Relaxed structures from a DFT study of RuO4 adsorbed on Ru(0001), with a full layer of H in fcc hollows

They can include metastable forms and reference structures, such as a clean host or a free molecule. Learned potentials proposed many of the starting structures, and made any amorphous part.

A slab (H16O4Ru65), relaxed in r2SCAN+rVV10 with the first 32 atoms held:
85
Lattice="10.788 0 0 -5.394 9.3427 0 0 0 24" pbc="T T F"
Ru 0 1.557 5
Ru 2.697 1.557 5
Ru 5.394 1.557 5
Ru 8.091 1.557 5
Ru -1.349 3.893 5
Ru 1.349 3.893 5
Ru 4.045 3.893 5
Ru 6.743 3.893 5
Ru -2.697 6.229 5
Ru 0 6.229 5
Ru 2.697 6.229 5
Ru 5.394 6.229 5
Ru -4.045 8.564 5
Ru -1.349 8.564 5
Ru 1.349 8.564 5
Ru 4.045 8.564 5
Ru 1.349 0.779 7.126
Ru 4.045 0.779 7.126
Ru 6.743 0.779 7.126
Ru 9.44 0.779 7.126
Ru 0 3.114 7.126
Ru 2.697 3.114 7.126
Ru 5.394 3.114 7.126
Ru 8.091 3.114 7.126
Ru -1.349 5.45 7.126
Ru 1.349 5.45 7.126
Ru 4.045 5.45 7.126
Ru 6.743 5.45 7.126
Ru -2.697 7.786 7.126
Ru 0 7.786 7.126
Ru 2.697 7.786 7.126
Ru 5.394 7.786 7.126
Ru 0.004 1.55 9.233
Ru 2.707 1.557 9.222
Ru 5.401 1.553 9.227
Ru 8.097 1.556 9.218
Ru -1.345 3.892 9.232
Ru 1.351 3.888 9.227
Ru 4.055 3.892 9.222
Ru 6.742 3.893 9.238
Ru -2.699 6.216 9.249
Ru 0.007 6.23 9.22
Ru 2.705 6.229 9.224
Ru -4.051 8.56 9.249
Ru -1.349 8.561 9.215
Ru 1.356 8.568 9.226
Ru 4.05 8.557 9.236
Ru 5.412 6.235 9.269
Ru 1.361 0.786 11.337
Ru 4.049 0.779 11.33
Ru 6.753 0.775 11.326
Ru 9.44 0.786 11.333
Ru 0.013 3.116 11.33
Ru 2.7 3.1 11.328
Ru 5.397 3.113 11.334
Ru 8.101 3.102 11.33
Ru -1.33 5.442 11.332
Ru 4.019 5.424 11.334
Ru 1.346 5.451 11.323
Ru -2.626 7.819 11.315
Ru 0.002 7.783 11.323
Ru 2.704 7.781 11.334
Ru 6.745 5.435 11.427
Ru 5.384 7.785 11.426
H -3.936 7.077 12.194
H 0.007 0.209 12.35
H 5.414 0.005 12.358
H 1.365 2.337 12.372
H 4.061 2.317 12.365
H 9.437 2.327 12.365
H 6.747 2.363 12.376
H -2.514 4.57 12.35
H 5.194 4.562 12.363
H 0.017 4.669 12.371
H 2.694 4.664 12.366
H 3.845 6.872 12.363
H -1.353 6.985 12.386
H 1.346 7.021 12.357
H -2.708 9.335 12.389
H 2.726 9.321 12.38
O 6.741 5.453 13.605
O 5.386 7.776 13.603
Ru 5.886 6.513 14.748
O 4.515 5.714 15.323
O -3.795 7.156 15.846

A slab (H16O4Ru65), relaxed in r2SCAN+rVV10 with the first 32 atoms held:
85
Lattice="10.788 0 0 -5.394 9.3427 0 0 0 24" pbc="T T F"
Ru 0 1.557 5
Ru 2.697 1.557 5
Ru 5.394 1.557 5
Ru 8.091 1.557 5
Ru -1.349 3.893 5
Ru 1.349 3.893 5
Ru 4.045 3.893 5
Ru 6.743 3.893 5
Ru -2.697 6.229 5
Ru 0 6.229 5
Ru 2.697 6.229 5
Ru 5.394 6.229 5
Ru -4.045 8.564 5
Ru -1.349 8.564 5
Ru 1.349 8.564 5
Ru 4.045 8.564 5
Ru 1.349 0.779 7.126
Ru 4.045 0.779 7.126
Ru 6.743 0.779 7.126
Ru 9.44 0.779 7.126
Ru 0 3.114 7.126
Ru 2.697 3.114 7.126
Ru 5.394 3.114 7.126
Ru 8.091 3.114 7.126
Ru -1.349 5.45 7.126
Ru 1.349 5.45 7.126
Ru 4.045 5.45 7.126
Ru 6.743 5.45 7.126
Ru -2.697 7.786 7.126
Ru 0 7.786 7.126
Ru 2.697 7.786 7.126
Ru 5.394 7.786 7.126
Ru 0.007 1.555 9.234
Ru 2.703 1.554 9.244
Ru 5.396 1.554 9.238
Ru 8.096 1.556 9.225
Ru -1.344 3.89 9.229
Ru 1.354 3.888 9.233
Ru 4.05 3.889 9.234
Ru 6.748 3.89 9.228
Ru -2.692 6.226 9.228
Ru 0.003 6.225 9.225
Ru 2.702 6.226 9.232
Ru 5.401 6.225 9.226
Ru -4.04 8.563 9.235
Ru -1.344 8.564 9.238
Ru 1.354 8.561 9.232
Ru 4.051 8.562 9.232
Ru 1.35 0.772 11.346
Ru 6.753 0.774 11.335
Ru 9.444 0.776 11.335
Ru 0.006 3.111 11.338
Ru 2.704 3.117 11.344
Ru 5.405 3.114 11.338
Ru 8.097 3.108 11.334
Ru -1.34 5.448 11.334
Ru 1.354 5.448 11.335
Ru 4.055 5.449 11.335
Ru 6.747 5.447 11.335
Ru -2.691 7.776 11.338
Ru 0.009 7.779 11.335
Ru 2.705 7.781 11.336
Ru 5.399 7.778 11.335
Ru 4.057 0.772 11.353
H 1.327 2.354 12.349
H 4.08 2.375 12.344
H -2.708 9.291 12.343
H -1.337 2.332 12.374
H 6.746 2.327 12.375
H -2.687 4.666 12.365
H 0.008 4.664 12.373
H 2.705 4.71 12.359
H 5.403 4.666 12.374
H -4.037 7.003 12.375
H -1.338 7.008 12.375
H 1.357 7 12.372
H 4.055 7.001 12.373
H 0.07 9.302 12.356
H 2.707 9.34 12.372
H 5.359 9.314 12.358
O 4.09 0.753 14.213
O 1.348 0.743 14.366
O 2.728 3.134 14.418
Ru 2.75 1.516 14.95
O 2.846 1.424 16.632

A slab (H16O4Ru65), relaxed in r2SCAN+rVV10 with the first 32 atoms held:
85
Lattice="10.788 0 0 -5.394 9.3427 0 0 0 24" pbc="T T F"
Ru 0 1.557 5
Ru 2.697 1.557 5
Ru 5.394 1.557 5
Ru 8.091 1.557 5
Ru -1.349 3.893 5
Ru 1.349 3.893 5
Ru 4.045 3.893 5
Ru 6.743 3.893 5
Ru -2.697 6.229 5
Ru 0 6.229 5
Ru 2.697 6.229 5
Ru 5.394 6.229 5
Ru -4.045 8.564 5
Ru -1.349 8.564 5
Ru 1.349 8.564 5
Ru 4.045 8.564 5
Ru 1.349 0.779 7.126
Ru 4.045 0.779 7.126
Ru 6.743 0.779 7.126
Ru 9.44 0.779 7.126
Ru 0 3.114 7.126
Ru 2.697 3.114 7.126
Ru 5.394 3.114 7.126
Ru 8.091 3.114 7.126
Ru -1.349 5.45 7.126
Ru 1.349 5.45 7.126
Ru 4.045 5.45 7.126
Ru 6.743 5.45 7.126
Ru -2.697 7.786 7.126
Ru 0 7.786 7.126
Ru 2.697 7.786 7.126
Ru 5.394 7.786 7.126
Ru 2.708 1.544 9.247
Ru 5.393 1.55 9.246
Ru 0.003 1.551 9.225
Ru 8.092 1.553 9.22
Ru -1.345 3.886 9.243
Ru 1.354 3.893 9.213
Ru 6.747 3.892 9.223
Ru -2.694 6.232 9.219
Ru 0 6.228 9.219
Ru 2.703 6.231 9.228
Ru 5.397 6.224 9.228
Ru -1.339 8.573 9.249
Ru 1.351 8.56 9.236
Ru 4.052 8.563 9.231
Ru 4.04 3.883 9.253
Ru -4.043 8.568 9.256
Ru 6.758 0.779 11.333
Ru 9.443 0.783 11.335
Ru 0.002 3.113 11.283
Ru 2.69 3.135 11.305
Ru 5.409 3.122 11.336
Ru 8.088 3.117 11.328
Ru 1.347 5.429 11.328
Ru 6.743 5.446 11.331
Ru -1.354 5.458 11.326
Ru 4.058 5.466 11.339
Ru -2.691 7.723 11.326
Ru 0.015 7.773 11.336
Ru 2.705 7.776 11.336
Ru 5.394 7.773 11.342
Ru 1.34 0.841 11.363
Ru 4.046 0.783 11.457
H -2.807 9.208 12.219
H 4.069 2.555 12.322
H 5.331 9.306 12.343
H 8.106 0.002 12.363
H -1.313 2.32 12.369
H 6.722 2.308 12.389
H -2.688 4.659 12.369
H 0.017 4.652 12.357
H 2.677 4.684 12.367
H 5.404 4.667 12.372
H -4.038 7.022 12.384
H -1.329 7.034 12.398
H 1.36 6.986 12.362
H 4.045 7.004 12.389
H 0.203 9.225 12.356
O 4.077 0.756 13.54
O 1.558 1.621 13.46
H 0.699 1.88 13.828
Ru 2.88 1.225 14.83
O 3.427 2.658 15.524
O -2.946 9.184 15.681

A slab (H16O4Ru65), relaxed in r2SCAN+rVV10 with the first 32 atoms held:
85
Lattice="10.788 0 0 -5.394 9.3427 0 0 0 24" pbc="T T F"
Ru 0 1.557 5
Ru 2.697 1.557 5
Ru 5.394 1.557 5
Ru 8.091 1.557 5
Ru -1.349 3.893 5
Ru 1.349 3.893 5
Ru 4.045 3.893 5
Ru 6.743 3.893 5
Ru -2.697 6.229 5
Ru 0 6.229 5
Ru 2.697 6.229 5
Ru 5.394 6.229 5
Ru -4.045 8.564 5
Ru -1.349 8.564 5
Ru 1.349 8.564 5
Ru 4.045 8.564 5
Ru 1.349 0.779 7.126
Ru 4.045 0.779 7.126
Ru 6.743 0.779 7.126
Ru 9.44 0.779 7.126
Ru 0 3.114 7.126
Ru 2.697 3.114 7.126
Ru 5.394 3.114 7.126
Ru 8.091 3.114 7.126
Ru -1.349 5.45 7.126
Ru 1.349 5.45 7.126
Ru 4.045 5.45 7.126
Ru 6.743 5.45 7.126
Ru -2.697 7.786 7.126
Ru 0 7.786 7.126
Ru 2.697 7.786 7.126
Ru 5.394 7.786 7.126
Ru 0 1.55 9.219
Ru 2.707 1.553 9.218
Ru 5.395 1.555 9.236
Ru 8.097 1.557 9.231
Ru 1.355 3.897 9.218
Ru 4.051 3.894 9.243
Ru 6.746 3.888 9.23
Ru -2.691 6.227 9.23
Ru 0.002 6.221 9.235
Ru 2.702 6.222 9.234
Ru 5.394 6.228 9.232
Ru -1.348 8.563 9.237
Ru 1.352 8.563 9.229
Ru 4.052 8.562 9.232
Ru -1.346 3.891 9.257
Ru -4.045 8.564 9.259
Ru 1.352 0.806 11.345
Ru 4.068 0.761 11.334
Ru 6.744 0.778 11.335
Ru 9.423 0.762 11.339
Ru 0.035 3.094 11.338
Ru 2.656 3.086 11.35
Ru 5.408 3.109 11.338
Ru 8.08 3.112 11.341
Ru 6.746 5.445 11.329
Ru -1.348 5.453 11.345
Ru 1.351 5.471 11.34
Ru 4.052 5.456 11.341
Ru -2.684 7.772 11.343
Ru -0.002 7.781 11.335
Ru 2.706 7.778 11.337
Ru 5.385 7.768 11.341
H 4.066 2.33 12.345
H 9.422 2.32 12.345
H 2.705 4.687 12.346
H 6.743 2.327 12.386
H -2.688 4.664 12.378
H -0.001 4.689 12.353
H 5.391 4.659 12.372
H -4.038 7.009 12.371
H -1.337 7.004 12.39
H 1.357 7.004 12.376
H 4.046 6.997 12.391
H -2.678 9.323 12.356
H 0.007 9.341 12.377
H 2.713 9.342 12.378
H 5.375 9.328 12.352
O 1.414 2.368 12.842
H -0.288 1.3 14.117
Ru 1.592 2.649 14.717
O 1.28 4.291 14.926
O 0.047 1.617 14.976
O 2.978 1.822 15.188

A slab (H16O4Ru65), relaxed in rev-vdW-DF2 with the first 32 atoms held:
85
Lattice="10.8452 0 0 -5.4226 9.3922 0 0 0 24.1272" pbc="T T F"
Ru 0 1.565 5.027
Ru 2.711 1.565 5.027
Ru 5.423 1.565 5.027
Ru 8.134 1.565 5.027
Ru -1.356 3.914 5.027
Ru 1.356 3.914 5.027
Ru 4.066 3.914 5.027
Ru 6.779 3.914 5.027
Ru -2.711 6.262 5.027
Ru 0 6.262 5.027
Ru 2.711 6.262 5.027
Ru 5.423 6.262 5.027
Ru -4.066 8.609 5.027
Ru -1.356 8.609 5.027
Ru 1.356 8.609 5.027
Ru 4.066 8.609 5.027
Ru 1.356 0.783 7.164
Ru 4.066 0.783 7.164
Ru 6.779 0.783 7.164
Ru 9.49 0.783 7.164
Ru 0 3.131 7.164
Ru 2.711 3.131 7.164
Ru 5.423 3.131 7.164
Ru 8.134 3.131 7.164
Ru -1.356 5.479 7.164
Ru 1.356 5.479 7.164
Ru 4.066 5.479 7.164
Ru 6.779 5.479 7.164
Ru -2.711 7.827 7.164
Ru 0 7.827 7.164
Ru 2.711 7.827 7.164
Ru 5.423 7.827 7.164
Ru 0.004 1.547 9.317
Ru 2.712 1.565 9.287
Ru 5.426 1.562 9.267
Ru 8.143 1.564 9.285
Ru -1.352 3.908 9.272
Ru 1.361 3.907 9.271
Ru 4.074 3.91 9.275
Ru 6.779 3.906 9.275
Ru -2.709 6.255 9.27
Ru 0.006 6.262 9.276
Ru 2.717 6.254 9.271
Ru 5.426 6.263 9.264
Ru -4.057 8.618 9.296
Ru -1.353 8.608 9.28
Ru 1.364 8.61 9.28
Ru 4.068 8.617 9.296
Ru 4.08 0.78 11.39
Ru 6.774 0.778 11.393
Ru 2.715 3.131 11.392
Ru 5.43 3.126 11.386
Ru 8.141 3.129 11.392
Ru 0.008 3.165 11.39
Ru -1.356 5.48 11.384
Ru 1.368 5.483 11.387
Ru 4.069 5.476 11.388
Ru 6.781 5.479 11.383
Ru -2.696 7.819 11.391
Ru 0.005 7.817 11.389
Ru 2.712 7.816 11.395
Ru 5.429 7.757 11.373
Ru 1.368 0.788 11.481
Ru 9.487 0.791 11.481
H 5.418 9.266 12.283
H 5.428 0.006 12.433
H 4.048 2.332 12.441
H 6.808 2.334 12.444
H -1.34 2.562 12.427
H 1.351 2.554 12.427
H 0.005 4.703 12.436
H 2.732 4.695 12.434
H 5.428 4.679 12.428
H 8.124 4.694 12.427
H -1.346 7.031 12.437
H 1.362 7.03 12.439
H -2.537 9.29 12.428
H 2.54 9.288 12.427
H -4.053 7.06 12.451
H 4.07 7.058 12.453
O 1.348 0.786 13.706
O 9.499 0.789 13.706
Ru 0.001 0.938 14.866
O 0.002 2.501 15.537
O 5.423 8.999 15.923

A slab (H16O4Ru65), relaxed in vdW-DF2 with the first 32 atoms held:
85
Lattice="11.1785 0 0 -5.5893 9.6809 0 0 0 24.8688" pbc="T T F"
Ru 0 1.613 5.181
Ru 2.795 1.613 5.181
Ru 5.589 1.613 5.181
Ru 8.384 1.613 5.181
Ru -1.398 4.034 5.181
Ru 1.398 4.034 5.181
Ru 4.191 4.034 5.181
Ru 6.987 4.034 5.181
Ru -2.795 6.455 5.181
Ru 0 6.455 5.181
Ru 2.795 6.455 5.181
Ru 5.589 6.455 5.181
Ru -4.191 8.874 5.181
Ru -1.398 8.874 5.181
Ru 1.398 8.874 5.181
Ru 4.191 8.874 5.181
Ru 1.398 0.807 7.384
Ru 4.191 0.807 7.384
Ru 6.987 0.807 7.384
Ru 9.782 0.807 7.384
Ru 0 3.227 7.384
Ru 2.795 3.227 7.384
Ru 5.589 3.227 7.384
Ru 8.384 3.227 7.384
Ru -1.398 5.647 7.384
Ru 1.398 5.647 7.384
Ru 4.191 5.647 7.384
Ru 6.987 5.647 7.384
Ru -2.795 8.068 7.384
Ru 0 8.068 7.384
Ru 2.795 8.068 7.384
Ru 5.589 8.068 7.384
Ru 5.592 6.454 9.547
Ru 0.005 1.593 9.607
Ru 2.794 1.612 9.573
Ru 5.593 1.609 9.551
Ru 8.394 1.612 9.571
Ru -1.394 4.027 9.557
Ru 1.404 4.027 9.555
Ru 4.199 4.029 9.558
Ru 6.988 4.026 9.557
Ru -2.791 6.448 9.553
Ru 2.8 6.446 9.555
Ru 0.006 6.454 9.56
Ru -4.181 8.885 9.583
Ru -1.395 8.872 9.565
Ru 1.406 8.874 9.565
Ru 4.193 8.884 9.583
Ru 4.211 0.807 11.738
Ru 6.975 0.806 11.741
Ru 2.801 3.228 11.741
Ru 5.596 3.218 11.733
Ru 8.389 3.227 11.741
Ru 0.007 3.269 11.737
Ru 4.193 5.647 11.738
Ru 6.989 5.649 11.732
Ru -1.399 5.65 11.733
Ru 1.41 5.652 11.737
Ru 2.794 8.05 11.743
Ru 5.597 7.977 11.718
Ru -2.779 8.051 11.74
Ru 0.006 8.058 11.739
Ru 1.415 0.819 11.855
Ru 9.772 0.822 11.852
H 5.581 9.553 12.561
H -1.386 2.642 12.748
H 1.393 2.627 12.744
H 5.591 4.823 12.75
H -2.636 9.588 12.732
H 2.628 9.583 12.733
H 5.591 0.002 12.762
H 4.176 2.41 12.77
H 7.009 2.413 12.772
H 2.815 4.842 12.76
H 8.369 4.84 12.752
H 0.002 4.857 12.763
H -1.387 7.25 12.766
H 1.399 7.247 12.768
H -4.177 7.272 12.783
H 4.192 7.27 12.784
O 1.376 0.801 14.136
O 9.798 0.812 14.132
Ru -0.004 0.916 15.31
O 0 2.478 16.049
O 5.579 9.205 16.332

A slab (H16O4Ru65), relaxed in rev-vdW-DF2 with the first 32 atoms held:
85
Lattice="10.8452 0 0 -5.4226 9.3922 0 0 0 24.1272" pbc="T T F"
Ru 0 1.565 5.027
Ru 2.711 1.565 5.027
Ru 5.423 1.565 5.027
Ru 8.134 1.565 5.027
Ru -1.356 3.914 5.027
Ru 1.356 3.914 5.027
Ru 4.066 3.914 5.027
Ru 6.779 3.914 5.027
Ru -2.711 6.262 5.027
Ru 0 6.262 5.027
Ru 2.711 6.262 5.027
Ru 5.423 6.262 5.027
Ru -4.066 8.609 5.027
Ru -1.356 8.609 5.027
Ru 1.356 8.609 5.027
Ru 4.066 8.609 5.027
Ru 1.356 0.783 7.164
Ru 4.066 0.783 7.164
Ru 6.779 0.783 7.164
Ru 9.49 0.783 7.164
Ru 0 3.131 7.164
Ru 2.711 3.131 7.164
Ru 5.423 3.131 7.164
Ru 8.134 3.131 7.164
Ru -1.356 5.479 7.164
Ru 1.356 5.479 7.164
Ru 4.066 5.479 7.164
Ru 6.779 5.479 7.164
Ru -2.711 7.827 7.164
Ru 0 7.827 7.164
Ru 2.711 7.827 7.164
Ru 5.423 7.827 7.164
Ru 0.001 1.559 9.268
Ru 2.721 1.561 9.267
Ru 5.424 1.564 9.283
Ru 8.14 1.565 9.28
Ru -1.352 3.911 9.305
Ru 1.362 3.917 9.266
Ru 4.071 3.914 9.294
Ru 6.781 3.909 9.278
Ru -2.706 6.26 9.278
Ru 0.002 6.255 9.283
Ru 2.717 6.256 9.282
Ru 5.423 6.261 9.28
Ru -4.066 8.611 9.306
Ru -1.355 8.608 9.284
Ru 1.36 8.608 9.277
Ru 4.073 8.607 9.28
Ru 1.359 0.81 11.404
Ru 4.089 0.766 11.391
Ru 6.779 0.782 11.394
Ru 9.474 0.767 11.397
Ru 0.033 3.111 11.396
Ru 2.673 3.105 11.407
Ru 5.435 3.126 11.397
Ru 8.123 3.129 11.4
Ru -1.355 5.481 11.403
Ru 1.358 5.499 11.396
Ru 4.072 5.484 11.4
Ru 6.782 5.474 11.389
Ru -2.699 7.815 11.401
Ru -0.001 7.823 11.394
Ru 2.72 7.819 11.395
Ru 5.415 7.81 11.399
H 4.09 2.34 12.415
H 9.47 2.334 12.413
H -2.703 4.689 12.445
H 0.002 4.717 12.424
H 2.718 4.717 12.417
H 5.419 4.685 12.44
H -4.06 7.046 12.439
H 1.364 7.042 12.443
H -2.69 9.373 12.425
H 0.007 9.39 12.445
H 2.724 9.391 12.444
H 5.403 9.376 12.419
H 6.779 2.34 12.453
H -1.346 7.042 12.456
H 4.067 7.036 12.458
O 1.422 2.378 12.91
H -0.328 1.242 14.144
Ru 1.553 2.605 14.809
O 0.003 1.549 15.021
O 1.23 4.252 15.066
O 2.951 1.78 15.294

A slab (H16O4Ru65), relaxed in vdW-DF2 with the first 32 atoms held:
85
Lattice="11.1785 0 0 -5.5893 9.6809 0 0 0 24.8688" pbc="T T F"
Ru 0 1.613 5.181
Ru 2.795 1.613 5.181
Ru 5.589 1.613 5.181
Ru 8.384 1.613 5.181
Ru -1.398 4.034 5.181
Ru 1.398 4.034 5.181
Ru 4.191 4.034 5.181
Ru 6.987 4.034 5.181
Ru -2.795 6.455 5.181
Ru 0 6.455 5.181
Ru 2.795 6.455 5.181
Ru 5.589 6.455 5.181
Ru -4.191 8.874 5.181
Ru -1.398 8.874 5.181
Ru 1.398 8.874 5.181
Ru 4.191 8.874 5.181
Ru 1.398 0.807 7.384
Ru 4.191 0.807 7.384
Ru 6.987 0.807 7.384
Ru 9.782 0.807 7.384
Ru 0 3.227 7.384
Ru 2.795 3.227 7.384
Ru 5.589 3.227 7.384
Ru 8.384 3.227 7.384
Ru -1.398 5.647 7.384
Ru 1.398 5.647 7.384
Ru 4.191 5.647 7.384
Ru 6.987 5.647 7.384
Ru -2.795 8.068 7.384
Ru 0 8.068 7.384
Ru 2.795 8.068 7.384
Ru 5.589 8.068 7.384
Ru 0.001 1.607 9.55
Ru 2.806 1.609 9.549
Ru 1.405 4.038 9.548
Ru 5.591 1.611 9.568
Ru 8.39 1.613 9.565
Ru -1.392 4.03 9.597
Ru 4.196 4.034 9.581
Ru 6.99 4.028 9.561
Ru 0.003 6.447 9.568
Ru 2.8 6.447 9.568
Ru -2.788 6.452 9.561
Ru 5.589 6.454 9.564
Ru -4.191 8.876 9.596
Ru -1.396 8.873 9.57
Ru 1.401 8.872 9.563
Ru 4.198 8.871 9.565
Ru 4.217 0.787 11.74
Ru 6.987 0.808 11.746
Ru 9.761 0.79 11.743
Ru 0.036 3.205 11.748
Ru 5.608 3.221 11.747
Ru 6.988 5.643 11.737
Ru 1.397 5.672 11.744
Ru -0.004 8.062 11.746
Ru 2.805 8.059 11.746
Ru 1.399 0.838 11.753
Ru 2.747 3.198 11.76
Ru 8.367 3.223 11.752
Ru -1.399 5.655 11.755
Ru 4.198 5.656 11.75
Ru 5.577 8.048 11.751
Ru -2.779 8.051 11.753
H 4.21 2.424 12.729
H 9.764 2.415 12.736
H -0.01 4.855 12.744
H 2.804 4.856 12.736
H -2.784 9.659 12.744
H 5.573 9.668 12.744
H 8.393 -0.001 12.772
H 6.984 2.41 12.789
H -2.789 4.835 12.77
H 5.583 4.83 12.766
H -4.189 7.265 12.764
H -1.389 7.261 12.792
H 1.402 7.26 12.771
H 4.188 7.255 12.793
H 0.005 9.679 12.774
O 1.471 2.45 13.305
H -0.217 1.212 14.698
Ru 1.696 2.657 15.249
O 0.156 1.528 15.547
O 3.163 1.846 15.639
O 1.336 4.314 15.553
